Hexagonal MgCu2TiO4 from first principles

The formula and the starting structure were drawn at random, so another structure may well be more stable.

How was it computed?
The geometry is from PBE (VASP, 520 eV cutoff) under symmetry constraints. Single-point runs followed with MS2 (VASP). Values from the machine-learned potential PET-OMat-S follow a separate relaxation.

Computing times, on virtual CPUs of a shared server
Method | k-points | One run
PBE (VASP) | 12×12×4 | 3.1 min on 4 CPUs
MS2 (VASP) | 12×12×4 | 39 min on 8 CPUs
PET-OMat-S | n/a | under 1 s on 1 CPU
One run is the wall time to compute the 8-atom cell from scratch, at fixed geometry with those k-points, plus any analysis of its bands, orbitals and charges, which differs between methods.

A machine-learned potential finds that this structure, once disturbed, distorts and gains at least 35 meV per atom. PBE often misses the gap of magnetic compounds like this one. The spins were started parallel, and another order may lie lower.

Where are the atoms?
The crystal is hexagonal (P-6m2). Its primitive cell in fractional coordinates:
a, b, c = 3.536, 3.536, 8.577 Å; α, β, γ = 90°, 90°, 120°
O 0 0 0.7288
O 0 0 0.2712
O 0.3333 0.6667 0.5
O 0.3333 0.6667 0
Mg 0 0 0
Ti 0 0 0.5
Cu 0.3333 0.6667 0.7578
Cu 0.3333 0.6667 0.2422

What does the calculation predict?
Property | Method and value
Formation energy (eV/atom) | PBE gives −1.649
Spin moment per atom (μB) | PBE gives 0.05, MS2 gives 0.08
Volume per atom (Å³) | PBE gives 11.61, PET-OMat-S gives 11.53
Bulk modulus (GPa) | PET-OMat-S gives 135

It has no band gap in PBE, and the states at the Fermi level are mainly Cu d and Ti d. With 16×16×6 k-points in place of 12×12×4, PBE gives a spin moment per atom of 0.00 μB. The force field rigid-ion Morse disagrees on the volume per atom, giving 10.20 Å³.

What is known of its stability?
At 0 K, PET-OMat-S finds it unstable, with imaginary vibration in a supercell of 32 atoms (down to 67i cm⁻¹).